Relaxed structures from a DFT study of one Ir atom on free-standing pristine monolayer h-BN, at 6% biaxial tension

They can include metastable forms and reference structures, such as a clean host or a free molecule. Learned potentials proposed many of the starting structures, and made any amorphous part.

A slab (B36IrN36, net moment 3 μB), relaxed in r2SCAN+rVV10:
73
Lattice="15.8962 0 0 -7.9481 13.7665 0 0 0 14" pbc="T T F"
N 1.324 0.728 6.015
N 4.003 0.754 6.112
N 6.632 0.759 6.088
N 9.272 0.759 6.086
N 11.911 0.758 6.086
N 14.538 0.75 6.101
B 5.31 1.523 6.097
B 7.951 1.525 6.086
B 10.592 1.524 6.086
B 13.233 1.521 6.094
N -0.004 3.08 6.092
N 2.657 3.085 6.074
N 5.303 3.058 6.091
N 7.949 3.054 6.087
N 10.595 3.054 6.088
N 13.242 3.057 6.096
B -1.327 3.83 6.092
B 1.328 3.839 6.074
B 3.976 3.832 6.079
B 6.623 3.819 6.087
B 9.272 3.818 6.086
B 11.922 3.818 6.09
N 9.272 5.348 6.085
N 11.921 5.35 6.086
N -1.328 5.358 6.084
N 1.325 5.364 6.071
N 3.977 5.361 6.076
N 6.624 5.35 6.083
B -2.651 6.116 6.084
B -0.002 6.122 6.077
B 2.651 6.123 6.074
B 5.299 6.117 6.079
B 7.947 6.111 6.083
B 10.597 6.111 6.084
N -2.651 7.645 6.082
N -0.002 7.65 6.079
N 5.298 7.645 6.079
N 7.947 7.64 6.081
N 10.597 7.64 6.082
N 2.649 7.65 6.077
B -3.974 8.404 6.082
B -1.326 8.41 6.081
B 1.323 8.412 6.079
B 3.973 8.41 6.078
B 6.621 8.404 6.079
B 9.272 8.401 6.08
N -3.973 9.932 6.082
N -1.326 9.939 6.082
N 1.323 9.94 6.081
N 3.971 9.938 6.079
N 6.619 9.931 6.078
N 9.272 9.929 6.078
B -5.296 10.687 6.08
B -2.648 10.701 6.082
B -0.001 10.704 6.082
B 2.647 10.704 6.081
B 5.294 10.7 6.078
B 7.941 10.687 6.074
N -5.296 12.216 6.077
N -2.646 12.229 6.086
N 0 12.232 6.085
N 2.645 12.231 6.083
N 5.291 12.228 6.08
N 7.94 12.213 6.066
B -6.627 12.934 6.064
B -3.96 13.001 6.091
B -1.32 12.998 6.087
B 1.323 12.997 6.084
B 3.966 12.997 6.083
B 6.605 12.997 6.082
B -0.037 1.531 6.203
B 2.681 1.54 6.209
Ir 1.307 1.142 7.985

A slab (B36IrN36, net moment 1 μB), relaxed in r2SCAN+rVV10:
73
Lattice="15.8962 0 0 -7.9481 13.7665 0 0 0 14" pbc="T T F"
N 1.34 0.774 6.066
N 3.98 0.767 6.133
N 6.625 0.765 6.137
N 9.269 0.765 6.137
N 11.913 0.767 6.134
N 14.554 0.774 6.067
B 2.674 1.544 6.123
B 5.304 1.532 6.136
B 7.947 1.531 6.137
B 10.589 1.532 6.137
B 13.22 1.544 6.124
N -0.001 3.08 6.14
N 2.654 3.065 6.133
N 5.3 3.061 6.136
N 7.947 3.06 6.137
N 10.593 3.061 6.136
N 13.24 3.065 6.134
B -1.325 3.833 6.139
B 1.323 3.833 6.139
B 3.978 3.829 6.136
B 6.624 3.825 6.137
B 9.27 3.825 6.137
B 11.916 3.829 6.137
N -1.327 5.359 6.138
N 1.325 5.359 6.138
N 3.975 5.356 6.137
N 6.623 5.353 6.137
N 9.271 5.353 6.137
N 11.919 5.356 6.138
B -2.652 6.121 6.138
B -0.001 6.122 6.139
B 2.649 6.121 6.138
B 5.298 6.118 6.138
B 7.947 6.117 6.137
B 10.595 6.118 6.138
N -2.65 7.648 6.138
N -0.001 7.649 6.138
N 2.648 7.648 6.138
N 5.297 7.646 6.137
N 7.947 7.645 6.136
N 10.597 7.646 6.138
B -3.974 8.411 6.138
B -1.326 8.413 6.138
B 1.323 8.413 6.138
B 3.971 8.411 6.138
B 6.621 8.406 6.137
B 9.273 8.406 6.137
N -3.972 9.939 6.138
N -1.325 9.942 6.138
N 1.322 9.942 6.138
N 3.969 9.939 6.138
N 6.62 9.935 6.135
N 9.273 9.935 6.135
B -5.292 10.703 6.139
B -2.648 10.706 6.139
B -0.001 10.707 6.138
B 2.645 10.705 6.139
B 5.289 10.703 6.14
B 7.947 10.678 6.125
N -5.282 12.227 6.14
N -2.646 12.236 6.138
N -0.001 12.237 6.138
N 2.643 12.236 6.138
N 5.279 12.227 6.141
N 7.947 12.218 6.068
B -3.968 12.997 6.139
B -1.323 13.002 6.138
B 1.321 13.002 6.138
B 3.965 12.997 6.139
B -0.001 1.554 6.157
B -6.604 12.99 6.156
B 6.601 12.99 6.157
Ir -0.001 0.004 7.934

A slab (B36IrN36, net moment 1 μB), relaxed in r2SCAN+rVV10:
73
Lattice="15.8962 0 0 -7.9481 13.7665 0 0 0 14" pbc="T T F"
N 14.589 0.739 6.015
N 1.374 0.76 6.099
N 4.001 0.768 6.087
N 6.64 0.77 6.087
N 9.28 0.769 6.09
N 11.909 0.765 6.114
B 2.679 1.531 6.095
B 5.319 1.535 6.088
B 7.961 1.535 6.088
B 10.602 1.534 6.098
N 0.018 3.089 6.098
N 2.669 3.066 6.099
N 5.316 3.064 6.089
N 7.962 3.065 6.088
N 10.608 3.069 6.09
N 13.252 3.098 6.071
B -1.315 3.849 6.077
B 1.343 3.839 6.097
B 3.99 3.829 6.092
B 6.639 3.828 6.088
B 9.289 3.83 6.087
B 11.935 3.843 6.077
N -1.31 5.374 6.074
N 1.343 5.367 6.088
N 3.991 5.36 6.089
N 6.639 5.358 6.086
N 9.287 5.361 6.083
N 11.934 5.372 6.076
B -2.636 6.134 6.075
B 0.017 6.132 6.081
B 2.667 6.126 6.087
B 5.315 6.121 6.086
B 7.964 6.122 6.083
B 10.612 6.128 6.079
N -2.634 7.661 6.079
N 0.017 7.66 6.082
N 2.666 7.655 6.085
N 5.315 7.651 6.085
N 7.965 7.651 6.082
N 10.613 7.656 6.08
B -3.958 8.421 6.079
B -1.308 8.423 6.081
B 1.341 8.421 6.084
B 3.99 8.414 6.085
B 6.64 8.411 6.082
B 9.291 8.415 6.08
N -3.956 9.949 6.08
N 1.341 9.949 6.085
N 3.989 9.943 6.085
N 6.64 9.94 6.08
N 9.293 9.942 6.078
N -1.308 9.95 6.083
B -5.278 10.71 6.078
B -2.631 10.714 6.082
B 0.016 10.714 6.084
B 2.663 10.712 6.085
B 5.312 10.698 6.083
B 7.971 10.697 6.074
N -5.275 12.238 6.08
N -2.63 12.242 6.084
N 0.015 12.242 6.087
N 2.661 12.24 6.088
N 5.313 12.227 6.081
N 7.972 12.224 6.065
B 6.644 12.945 6.066
B -6.59 13.006 6.081
B -3.95 13.007 6.084
B -1.307 13.008 6.086
B 1.336 13.008 6.089
B 3.976 13.012 6.094
B 0.054 1.539 6.199
B 13.231 1.552 6.213
Ir 14.606 1.157 7.985

A slab (B36IrN36, net moment 1 μB), relaxed in r2SCAN+rVV10:
73
Lattice="15.8962 0 0 -7.9481 13.7665 0 0 0 14" pbc="T T F"
N 1.369 0.739 6.14
N 4.005 0.748 6.139
N 6.649 0.749 6.139
N 9.294 0.748 6.139
N 11.93 0.739 6.14
N 14.598 0.73 6.066
B 2.683 1.509 6.14
B 5.327 1.514 6.139
B 7.971 1.514 6.139
B 10.616 1.509 6.14
N 2.683 3.046 6.134
N 5.327 3.044 6.138
N 7.972 3.044 6.139
N 10.616 3.046 6.135
N 0.042 3.053 6.066
N 13.256 3.053 6.066
B 1.376 3.823 6.124
B 4.006 3.81 6.138
B 6.649 3.809 6.139
B 9.292 3.81 6.138
B 11.923 3.823 6.124
N 1.357 5.343 6.134
N 4.003 5.34 6.137
N 6.649 5.339 6.138
N 9.296 5.34 6.137
N 11.942 5.343 6.135
N -1.299 5.359 6.14
B -2.623 6.112 6.14
B 0.025 6.112 6.14
B 2.68 6.108 6.138
B 5.326 6.104 6.138
B 7.972 6.104 6.138
B 10.618 6.108 6.138
N -2.625 7.638 6.139
N 0.027 7.638 6.139
N 2.677 7.634 6.138
N 5.325 7.632 6.138
N 7.973 7.632 6.138
N 10.622 7.634 6.139
B -3.949 8.4 6.139
B -1.299 8.401 6.14
B 1.352 8.4 6.139
B 4.001 8.397 6.139
B 6.649 8.395 6.138
B 9.298 8.397 6.139
N -3.948 9.927 6.139
N -1.299 9.928 6.139
N 1.35 9.927 6.139
N 3.999 9.924 6.138
N 6.649 9.924 6.137
N 9.299 9.924 6.138
B -5.271 10.69 6.139
B -2.623 10.692 6.14
B 0.026 10.692 6.14
B 2.674 10.69 6.139
B 5.323 10.685 6.138
B 7.976 10.685 6.138
N -5.269 12.217 6.139
N -2.622 12.221 6.139
N 0.025 12.221 6.139
N 2.672 12.217 6.139
N 5.323 12.214 6.134
N 7.976 12.213 6.134
B -6.589 12.982 6.139
B -3.945 12.984 6.14
B -1.299 12.986 6.14
B 1.348 12.984 6.14
B 3.992 12.982 6.14
B 6.649 12.957 6.124
B 0.047 1.502 6.156
B 13.252 1.502 6.157
B -1.299 3.832 6.157
Ir -1.3 2.279 7.934

A slab (B36IrN36, net moment 3 μB), relaxed in r2SCAN+rVV10:
73
Lattice="15.8962 0 0 -7.9481 13.7665 0 0 0 14" pbc="T T F"
N 8.074 11.994 6.344
B -6.418 12.773 6.346
N 4.045 0.695 6.412
N 6.651 0.737 6.417
N 9.27 0.766 6.432
B 5.327 1.488 6.422
B 7.948 1.519 6.421
N 5.275 3.019 6.437
N 7.919 3.042 6.419
N 10.542 3.094 6.424
B 6.593 3.792 6.425
B 9.232 3.824 6.412
B 11.831 3.933 6.409
N 3.948 5.318 6.447
N 6.596 5.315 6.421
N 9.24 5.344 6.399
N 11.868 5.43 6.374
N -1.383 5.497 6.404
B 2.648 6.119 6.438
B 5.279 6.072 6.429
B 7.925 6.079 6.406
B 10.563 6.131 6.384
B -2.695 6.202 6.378
B -0.011 6.183 6.428
N 2.662 7.645 6.424
N 5.293 7.599 6.419
N 7.945 7.591 6.4
N 10.602 7.625 6.384
N -2.644 7.684 6.383
N 0.02 7.684 6.411
B 6.625 8.339 6.408
B 9.292 8.335 6.387
B -3.954 8.392 6.383
B -1.3 8.432 6.398
B 1.355 8.427 6.42
B 3.988 8.384 6.423
N 6.65 9.849 6.405
N 9.336 9.821 6.378
N -3.908 9.881 6.383
N -1.274 9.94 6.402
N 4.002 9.914 6.425
N 1.37 9.951 6.423
B 8.022 10.519 6.384
B -5.21 10.583 6.369
B 5.328 10.64 6.421
B -2.588 10.673 6.393
B 0.051 10.709 6.417
B 2.696 10.71 6.436
N -5.149 12.063 6.353
N -2.572 12.191 6.397
N 0.053 12.229 6.423
B -3.88 12.919 6.386
B -1.269 12.98 6.413
B 1.363 13.009 6.441
N 1.58 0.456 6.452
B 2.706 1.416 6.47
B 10.563 1.555 6.459
N 2.596 3.009 6.518
N 13.115 3.256 6.498
B 3.932 3.776 6.466
B -1.456 4.045 6.539
N 1.316 5.395 6.458
N 2.702 12.249 6.46
N 5.351 12.174 6.468
B 4.013 13.035 6.519
N 11.879 0.819 6.565
B 1.28 3.887 6.574
B 6.749 12.671 6.583
N -0.137 3.368 6.769
B 13.033 1.779 6.864
B -0.545 2.16 7.364
Ir -0.08 0.303 7.499
N 14.167 1.466 7.656

A slab (B36IrN36, net moment 3 μB), relaxed in r2SCAN+rVV10:
73
Lattice="15.8962 0 0 -7.9481 13.7665 0 0 0 14" pbc="T T F"
Ir 0.964 0.588 6.015
B -0.036 1.558 7.802
B -6.637 12.963 7.788
N 3.974 0.767 7.921
N 6.614 0.763 7.916
N 9.257 0.762 7.916
N 11.899 0.759 7.914
N 14.536 0.752 7.903
B 5.299 1.531 7.919
B 7.937 1.528 7.917
B 10.581 1.527 7.915
B 13.223 1.524 7.904
B 2.687 1.561 7.935
N -0.022 3.09 7.903
N 2.647 3.073 7.937
N 5.291 3.061 7.922
N 7.936 3.058 7.917
N 10.582 3.057 7.913
N 13.229 3.059 7.903
B -1.343 3.835 7.907
B 1.302 3.837 7.921
B 3.97 3.835 7.928
B 6.615 3.825 7.92
B 9.261 3.823 7.915
B 11.908 3.822 7.909
N -1.343 5.361 7.915
N 1.311 5.36 7.922
N 3.963 5.357 7.924
N 6.611 5.352 7.92
N 9.259 5.351 7.916
N 11.908 5.352 7.912
B -2.666 6.12 7.914
B -0.018 6.122 7.918
B 2.635 6.121 7.924
B 5.287 6.119 7.922
B 7.936 6.117 7.919
B 10.584 6.116 7.914
N -2.664 7.646 7.914
N -0.015 7.649 7.918
N 2.633 7.647 7.922
N 5.282 7.644 7.922
N 7.933 7.643 7.919
N 10.584 7.643 7.914
B -3.987 8.407 7.914
B -1.34 8.411 7.916
B 1.308 8.411 7.92
B 3.957 8.409 7.923
B 6.606 8.407 7.923
B 9.258 8.41 7.915
N -3.983 9.932 7.911
N -1.338 9.939 7.915
N 1.308 9.939 7.919
N 3.954 9.936 7.924
N 6.6 9.93 7.926
N 9.258 9.933 7.911
B -5.307 10.695 7.903
B -2.662 10.7 7.912
B -0.016 10.704 7.917
B 2.631 10.702 7.921
B 5.277 10.697 7.927
B 7.924 10.695 7.925
N -5.294 12.212 7.887
N -2.66 12.232 7.913
N -0.016 12.234 7.917
N 2.629 12.232 7.92
N 5.272 12.225 7.929
N 7.91 12.208 7.931
B -3.986 12.984 7.907
B -1.337 12.998 7.916
B 1.308 12.998 7.918
B 3.952 12.995 7.921
B 6.595 12.983 7.925
N 1.337 0.778 7.985
